Relaxed structures from a DFT study of CH3CHCH adsorbed on Si-terminated CoSi2(111)

They can include metastable forms and reference structures, such as a clean host or a free molecule. Learned potentials proposed many of the starting structures, and made any amorphous part.

A slab (C3Co36H5Si72), relaxed in rev-vdW-DF2 with the first 54 atoms held:
116
Lattice="11.3475 0 0 -5.6737 9.8272 0 0 0 27.5" pbc="T T F"
Si 0 2.184 6
Si 3.783 2.184 6
Si 7.565 2.184 6
Si -1.891 5.46 6
Si 1.891 5.46 6
Si 5.674 5.46 6
Si -3.782 8.735 6
Si 0 8.735 6
Si 3.783 8.735 6
Co 1.891 1.092 6.772
Co 5.674 1.092 6.772
Co 9.456 1.092 6.772
Co 0 4.368 6.772
Co 3.783 4.368 6.772
Co 7.565 4.368 6.772
Co -1.891 7.643 6.772
Co 1.891 7.643 6.772
Co 5.674 7.643 6.772
Si 0 0 7.544
Si 3.783 0 7.544
Si 7.565 0 7.544
Si -1.891 3.276 7.544
Si 1.891 3.276 7.544
Si 5.674 3.276 7.544
Si -3.783 6.552 7.544
Si 0 6.552 7.544
Si 3.783 6.552 7.544
Si 1.891 1.092 9.088
Si 5.674 1.092 9.088
Si 9.456 1.092 9.088
Si 0 4.368 9.088
Si 3.783 4.368 9.088
Si 7.565 4.368 9.088
Si -1.891 7.643 9.088
Si 1.891 7.643 9.088
Si 5.674 7.643 9.088
Co 0 0 9.861
Co 3.783 0 9.861
Co 7.565 0 9.861
Co -1.891 3.276 9.861
Co 1.891 3.276 9.861
Co 5.674 3.276 9.861
Co -3.783 6.552 9.861
Co 0 6.552 9.861
Co 3.783 6.552 9.861
Si 0 2.184 10.633
Si 3.783 2.184 10.633
Si 7.565 2.184 10.633
Si -1.891 5.46 10.633
Si 1.891 5.46 10.633
Si 5.674 5.46 10.633
Si -3.782 8.735 10.633
Si 0 8.735 10.633
Si 3.783 8.735 10.633
Si -1.865 3.278 12.196
Si 1.919 3.258 12.187
Si 5.705 3.258 12.187
Si -3.75 6.539 12.182
Si 0.023 6.539 12.192
Si 3.816 6.54 12.185
Si -5.631 9.802 12.195
Si -1.866 9.807 12.193
Si 1.897 9.804 12.194
Co 0.026 2.165 12.93
Co 3.809 2.168 12.929
Co 7.591 2.165 12.933
Co 1.923 5.449 12.921
Co 5.707 5.445 12.932
Co 3.799 8.727 12.921
Co -1.868 5.471 12.973
Co -3.737 8.707 12.97
Co 0 8.712 12.963
Si 1.914 1.074 13.707
Si 5.692 1.082 13.713
Si 9.477 1.081 13.704
Si 0.022 4.357 13.686
Si 3.802 4.354 13.692
Si 7.585 4.355 13.703
Si 1.907 7.632 13.707
Si 5.688 7.632 13.684
Si -1.871 7.633 13.816
Si 0.018 2.17 15.245
Si 3.802 2.184 15.234
Si 7.583 2.186 15.247
Si 1.938 5.437 15.218
Si 5.652 5.429 15.229
Si 3.794 8.73 15.231
Si -1.894 5.473 15.291
Si -3.75 8.684 15.289
Si 0.011 8.726 15.277
Co 1.902 1.071 16.005
Co 5.705 1.083 16.023
Co 9.466 1.084 16.01
Co 3.791 4.346 16.006
Co 0.022 4.36 15.972
Co 7.571 4.375 16.005
Co 1.911 7.637 16.012
Co 5.666 7.622 15.966
Co -1.833 7.651 16.273
Si 0.09 6.507 16.625
Si 3.799 0.097 16.668
Si -1.877 3.27 16.662
Si 1.893 3.26 16.686
Si 5.684 3.269 16.686
Si 3.788 6.537 16.681
Si 1.92 9.82 16.694
Si 5.673 9.813 16.661
Si 7.437 6.491 16.795
C -2.857 7.394 18.018
H -1.399 5.884 18.409
C -1.549 6.976 18.385
H -3.266 8.304 18.481
H -0.871 8.829 19.286
H 0.314 7.507 19.389
C -0.759 7.743 19.42
H -1.131 7.481 20.425

A slab (C3Co36H5Si72), relaxed in rev-vdW-DF2 with the first 54 atoms held:
116
Lattice="11.3475 0 0 -5.6737 9.8272 0 0 0 27.5" pbc="T T F"
Si 0 2.184 6
Si 3.783 2.184 6
Si 7.565 2.184 6
Si -1.891 5.46 6
Si 1.891 5.46 6
Si 5.674 5.46 6
Si -3.782 8.735 6
Si 0 8.735 6
Si 3.783 8.735 6
Co 1.891 1.092 6.772
Co 5.674 1.092 6.772
Co 9.456 1.092 6.772
Co 0 4.368 6.772
Co 3.783 4.368 6.772
Co 7.565 4.368 6.772
Co -1.891 7.643 6.772
Co 1.891 7.643 6.772
Co 5.674 7.643 6.772
Si 0 0 7.544
Si 3.783 0 7.544
Si 7.565 0 7.544
Si -1.891 3.276 7.544
Si 1.891 3.276 7.544
Si 5.674 3.276 7.544
Si -3.783 6.552 7.544
Si 0 6.552 7.544
Si 3.783 6.552 7.544
Si 1.891 1.092 9.088
Si 5.674 1.092 9.088
Si 9.456 1.092 9.088
Si 0 4.368 9.088
Si 3.783 4.368 9.088
Si 7.565 4.368 9.088
Si -1.891 7.643 9.088
Si 1.891 7.643 9.088
Si 5.674 7.643 9.088
Co 0 0 9.861
Co 3.783 0 9.861
Co 7.565 0 9.861
Co -1.891 3.276 9.861
Co 1.891 3.276 9.861
Co 5.674 3.276 9.861
Co -3.783 6.552 9.861
Co 0 6.552 9.861
Co 3.783 6.552 9.861
Si 0 2.184 10.633
Si 3.783 2.184 10.633
Si 7.565 2.184 10.633
Si -1.891 5.46 10.633
Si 1.891 5.46 10.633
Si 5.674 5.46 10.633
Si -3.782 8.735 10.633
Si 0 8.735 10.633
Si 3.783 8.735 10.633
Si -1.849 3.251 12.195
Si 1.916 3.256 12.193
Si 5.679 3.253 12.194
Si 0.028 6.535 12.187
Si 3.814 6.534 12.187
Si -3.756 6.554 12.196
Si -5.641 9.815 12.182
Si -1.868 9.815 12.192
Si 1.925 9.816 12.185
Co 7.581 2.176 12.921
Co -1.865 5.441 12.93
Co 1.918 5.445 12.929
Co 5.7 5.441 12.933
Co 0.032 8.725 12.921
Co 3.816 8.721 12.932
Co 0.046 2.156 12.97
Co 3.783 2.161 12.962
Co -3.759 8.747 12.973
Si 5.689 1.081 13.707
Si 9.471 1.081 13.684
Si 0.023 4.35 13.707
Si 3.801 4.358 13.713
Si 7.585 4.357 13.704
Si -1.869 7.633 13.686
Si 1.911 7.63 13.692
Si 5.694 7.631 13.703
Si 1.911 1.083 13.816
Si 7.577 2.179 15.231
Si -1.873 5.446 15.245
Si 1.911 5.46 15.234
Si 5.692 5.463 15.247
Si 0.047 8.713 15.218
Si 3.761 8.706 15.229
Si 0.032 2.133 15.289
Si 3.794 2.176 15.277
Si -3.785 8.749 15.291
Co 5.693 1.086 16.012
Co 9.449 1.071 15.966
Co 0.011 4.348 16.004
Co 3.814 4.36 16.023
Co 7.575 4.361 16.01
Co -1.87 7.637 15.972
Co 1.9 7.622 16.006
Co 5.68 7.652 16.005
Co 1.95 1.101 16.273
Si -1.801 9.784 16.625
Si 5.703 3.27 16.694
Si 9.456 3.263 16.661
Si 1.907 3.374 16.667
Si -3.768 6.547 16.662
Si 0.002 6.536 16.686
Si 3.793 6.545 16.686
Si 1.897 9.813 16.681
Si 5.547 9.768 16.795
C 0.925 0.845 18.018
C 2.233 0.431 18.386
H -3.287 9.166 18.412
H 0.514 1.756 18.478
H 2.9 2.288 19.29
H 4.096 0.974 19.385
C 3.021 1.202 19.42
H 2.654 0.934 20.425

A slab (C3Co36H5Si72), relaxed in rev-vdW-DF2 with the first 54 atoms held:
116
Lattice="11.3475 0 0 -5.6737 9.8272 0 0 0 27.5" pbc="T T F"
Si 0 2.184 6
Si 3.783 2.184 6
Si 7.565 2.184 6
Si -1.891 5.46 6
Si 1.891 5.46 6
Si 5.674 5.46 6
Si -3.782 8.735 6
Si 0 8.735 6
Si 3.783 8.735 6
Co 1.891 1.092 6.772
Co 5.674 1.092 6.772
Co 9.456 1.092 6.772
Co 0 4.368 6.772
Co 3.783 4.368 6.772
Co 7.565 4.368 6.772
Co -1.891 7.643 6.772
Co 1.891 7.643 6.772
Co 5.674 7.643 6.772
Si 0 0 7.544
Si 3.783 0 7.544
Si 7.565 0 7.544
Si -1.891 3.276 7.544
Si 1.891 3.276 7.544
Si 5.674 3.276 7.544
Si -3.783 6.552 7.544
Si 0 6.552 7.544
Si 3.783 6.552 7.544
Si 1.891 1.092 9.088
Si 5.674 1.092 9.088
Si 9.456 1.092 9.088
Si 0 4.368 9.088
Si 3.783 4.368 9.088
Si 7.565 4.368 9.088
Si -1.891 7.643 9.088
Si 1.891 7.643 9.088
Si 5.674 7.643 9.088
Co 0 0 9.861
Co 3.783 0 9.861
Co 7.565 0 9.861
Co -1.891 3.276 9.861
Co 1.891 3.276 9.861
Co 5.674 3.276 9.861
Co -3.783 6.552 9.861
Co 0 6.552 9.861
Co 3.783 6.552 9.861
Si 0 2.184 10.633
Si 3.783 2.184 10.633
Si 7.565 2.184 10.633
Si -1.891 5.46 10.633
Si 1.891 5.46 10.633
Si 5.674 5.46 10.633
Si -3.782 8.735 10.633
Si 0 8.735 10.633
Si 3.783 8.735 10.633
Si 3.81 0.002 12.196
Si -1.858 3.264 12.185
Si 1.924 3.263 12.182
Si 5.697 3.264 12.192
Si 0.043 6.526 12.195
Si 3.808 6.532 12.193
Si 7.571 6.528 12.194
Si -5.642 9.81 12.187
Si 1.92 9.81 12.187
Co 0.034 2.169 12.932
Co 7.597 2.173 12.921
Co -1.874 5.452 12.921
Co -3.756 8.717 12.933
Co 0.027 8.716 12.93
Co 3.81 8.72 12.929
Co 3.806 2.195 12.973
Co 1.937 5.432 12.97
Co 5.674 5.436 12.963
Si 1.912 1.079 13.703
Si 5.696 1.081 13.686
Si 9.476 1.078 13.692
Si 0.015 4.357 13.683
Si 7.581 4.356 13.707
Si -1.87 7.632 13.704
Si 1.915 7.625 13.707
Si 5.693 7.633 13.713
Si 3.803 4.358 13.816
Si -0.021 2.153 15.229
Si 7.612 2.161 15.218
Si -1.879 5.454 15.231
Si -3.763 8.737 15.246
Si 0.019 8.721 15.245
Si 3.803 8.735 15.234
Si 3.78 2.197 15.291
Si 1.924 5.408 15.289
Si 5.686 5.451 15.277
Co 1.898 1.099 16.004
Co 5.696 1.084 15.973
Co 9.465 1.07 16.006
Co -0.006 4.345 15.965
Co 7.585 4.361 16.012
Co -1.881 7.636 16.01
Co 1.903 7.622 16.005
Co 5.706 7.635 16.023
Co 3.842 4.376 16.273
Si 5.765 3.232 16.624
Si 9.462 3.261 16.681
Si -3.753 6.545 16.694
Si 0.001 6.537 16.661
Si 3.8 6.649 16.668
Si -5.662 9.82 16.686
Si -1.876 9.822 16.662
Si 1.894 9.811 16.686
Si 1.765 3.215 16.794
C 2.815 4.118 18.018
H 4.282 2.616 18.413
C 4.124 3.707 18.388
H 2.404 5.029 18.477
H 4.755 5.566 19.311
H 5.989 4.285 19.364
C 4.908 4.482 19.422
H 4.569 4.186 20.428

A slab (C3Co36H5Si72), relaxed in rev-vdW-DF2 with the first 54 atoms held:
116
Lattice="11.3475 0 0 -5.6737 9.8272 0 0 0 27.5" pbc="T T F"
Si 0 2.184 6
Si 3.783 2.184 6
Si 7.565 2.184 6
Si -1.891 5.46 6
Si 1.891 5.46 6
Si 5.674 5.46 6
Si -3.782 8.735 6
Si 0 8.735 6
Si 3.783 8.735 6
Co 1.891 1.092 6.772
Co 5.674 1.092 6.772
Co 9.456 1.092 6.772
Co 0 4.368 6.772
Co 3.783 4.368 6.772
Co 7.565 4.368 6.772
Co -1.891 7.643 6.772
Co 1.891 7.643 6.772
Co 5.674 7.643 6.772
Si 0 0 7.544
Si 3.783 0 7.544
Si 7.565 0 7.544
Si -1.891 3.276 7.544
Si 1.891 3.276 7.544
Si 5.674 3.276 7.544
Si -3.783 6.552 7.544
Si 0 6.552 7.544
Si 3.783 6.552 7.544
Si 1.891 1.092 9.088
Si 5.674 1.092 9.088
Si 9.456 1.092 9.088
Si 0 4.368 9.088
Si 3.783 4.368 9.088
Si 7.565 4.368 9.088
Si -1.891 7.643 9.088
Si 1.891 7.643 9.088
Si 5.674 7.643 9.088
Co 0 0 9.861
Co 3.783 0 9.861
Co 7.565 0 9.861
Co -1.891 3.276 9.861
Co 1.891 3.276 9.861
Co 5.674 3.276 9.861
Co -3.783 6.552 9.861
Co 0 6.552 9.861
Co 3.783 6.552 9.861
Si 0 2.184 10.633
Si 3.783 2.184 10.633
Si 7.565 2.184 10.633
Si -1.891 5.46 10.633
Si 1.891 5.46 10.633
Si 5.674 5.46 10.633
Si -3.782 8.735 10.633
Si 0 8.735 10.633
Si 3.783 8.735 10.633
Si -1.86 3.282 12.193
Si 1.917 3.255 12.187
Si 5.702 3.255 12.185
Si -3.751 6.543 12.192
Si 0.024 6.537 12.191
Si 3.81 6.536 12.187
Si -5.634 9.805 12.197
Si -1.87 9.806 12.182
Si 1.899 9.803 12.194
Co 0.023 2.173 12.933
Co 3.807 2.163 12.933
Co 7.598 2.174 12.921
Co 1.916 5.443 12.925
Co 5.7 5.44 12.924
Co 3.802 8.722 12.928
Co -1.864 5.471 12.962
Co -3.741 8.716 12.978
Co -0.004 8.709 12.968
Si 1.914 1.085 13.71
Si 5.698 1.082 13.691
Si 9.476 1.082 13.699
Si 0.022 4.359 13.712
Si 3.802 4.359 13.693
Si 7.587 4.36 13.71
Si 1.904 7.632 13.7
Si 5.695 7.63 13.691
Si -1.876 7.632 13.815
Si 0.033 2.171 15.245
Si 3.802 2.215 15.231
Si 7.585 2.178 15.23
Si 1.922 5.443 15.227
Si 5.673 5.434 15.225
Si 3.798 8.724 15.241
Si -1.875 5.458 15.277
Si -3.732 8.732 15.304
Si -0.032 8.734 15.286
Co 1.933 1.084 16.013
Co 5.686 1.106 15.977
Co 9.474 1.09 16.001
Co 0.009 4.346 16.02
Co 3.793 4.372 16.006
Co 7.581 4.354 16.017
Co 1.9 7.646 15.993
Co 5.694 7.628 15.977
Co -1.892 7.598 16.268
Si 5.673 9.824 16.639
Si 7.576 0.008 16.652
Si 1.905 3.272 16.688
Si 5.681 3.276 16.684
Si 9.459 3.255 16.688
Si 0.106 6.488 16.652
Si 7.519 6.49 16.658
Si 3.792 6.56 16.683
Si 3.821 0.139 16.843
C -1.507 8.557 18.003
H -0.463 8.469 18.338
C -2.454 7.573 18.438
H -4.178 8.894 18.682
H -2.011 6.673 18.891
H 6.864 7.222 19.231
C -3.723 8.012 19.151
H -3.423 8.298 20.174

A slab (C3Co36H5Si72), relaxed in rev-vdW-DF2 with the first 54 atoms held:
116
Lattice="11.3475 0 0 -5.6737 9.8272 0 0 0 27.5" pbc="T T F"
Si 0 2.184 6
Si 3.783 2.184 6
Si 7.565 2.184 6
Si -1.891 5.46 6
Si 1.891 5.46 6
Si 5.674 5.46 6
Si -3.782 8.735 6
Si 0 8.735 6
Si 3.783 8.735 6
Co 1.891 1.092 6.772
Co 5.674 1.092 6.772
Co 9.456 1.092 6.772
Co 0 4.368 6.772
Co 3.783 4.368 6.772
Co 7.565 4.368 6.772
Co -1.891 7.643 6.772
Co 1.891 7.643 6.772
Co 5.674 7.643 6.772
Si 0 0 7.544
Si 3.783 0 7.544
Si 7.565 0 7.544
Si -1.891 3.276 7.544
Si 1.891 3.276 7.544
Si 5.674 3.276 7.544
Si -3.783 6.552 7.544
Si 0 6.552 7.544
Si 3.783 6.552 7.544
Si 1.891 1.092 9.088
Si 5.674 1.092 9.088
Si 9.456 1.092 9.088
Si 0 4.368 9.088
Si 3.783 4.368 9.088
Si 7.565 4.368 9.088
Si -1.891 7.643 9.088
Si 1.891 7.643 9.088
Si 5.674 7.643 9.088
Co 0 0 9.861
Co 3.783 0 9.861
Co 7.565 0 9.861
Co -1.891 3.276 9.861
Co 1.891 3.276 9.861
Co 5.674 3.276 9.861
Co -3.783 6.552 9.861
Co 0 6.552 9.861
Co 3.783 6.552 9.861
Si 0 2.184 10.633
Si 3.783 2.184 10.633
Si 7.565 2.184 10.633
Si -1.891 5.46 10.633
Si 1.891 5.46 10.633
Si 5.674 5.46 10.633
Si -3.782 8.735 10.633
Si 0 8.735 10.633
Si 3.783 8.735 10.633
Si 0.026 0.002 12.197
Si -1.859 3.262 12.182
Si 1.913 3.263 12.192
Si 5.707 3.263 12.185
Si -3.74 6.524 12.195
Si 0.025 6.531 12.193
Si 3.789 6.527 12.194
Si -1.863 9.812 12.187
Si 1.923 9.811 12.187
Co 3.814 2.174 12.922
Co 7.598 2.169 12.932
Co 5.692 5.448 12.921
Co -3.755 8.717 12.927
Co 0.027 8.721 12.928
Co 3.807 8.716 12.931
Co 0.021 2.193 12.976
Co -1.846 5.43 12.97
Co 1.892 5.436 12.961
Si 1.913 1.083 13.687
Si 5.693 1.08 13.693
Si 9.475 1.079 13.707
Si 3.798 4.356 13.71
Si 7.581 4.355 13.69
Si -1.868 7.625 13.702
Si 1.909 7.632 13.712
Si 5.694 7.63 13.698
Si 0.021 4.355 13.814
Si 3.823 2.166 15.222
Si 7.544 2.156 15.23
Si 5.688 5.447 15.231
Si -3.762 8.723 15.24
Si 0.018 8.741 15.23
Si 3.795 8.739 15.243
Si -0.006 2.201 15.302
Si -1.857 5.403 15.288
Si 1.902 5.446 15.275
Co 1.908 1.091 15.971
Co 5.68 1.072 16.007
Co 9.457 1.104 16.011
Co 7.564 4.342 15.976
Co 3.801 4.362 16.018
Co -1.883 7.623 15.997
Co 1.922 7.633 16.021
Co 5.683 7.63 16
Co 0.055 4.365 16.271
Si -5.661 9.807 16.631
Si 1.979 3.244 16.658
Si 5.678 3.262 16.685
Si 3.81 6.545 16.69
Si 7.564 6.537 16.657
Si 0.015 6.656 16.656
Si -1.895 9.813 16.684
Si 1.899 9.82 16.687
Si 9.331 3.213 16.845
C -0.97 4.221 18.004
H -1.418 5.168 18.341
C 0.358 3.894 18.434
H 0.075 1.74 18.679
H 0.915 4.727 18.89
C 0.613 2.575 19.147
H 1.677 2.31 19.225
H 0.218 2.692 20.171
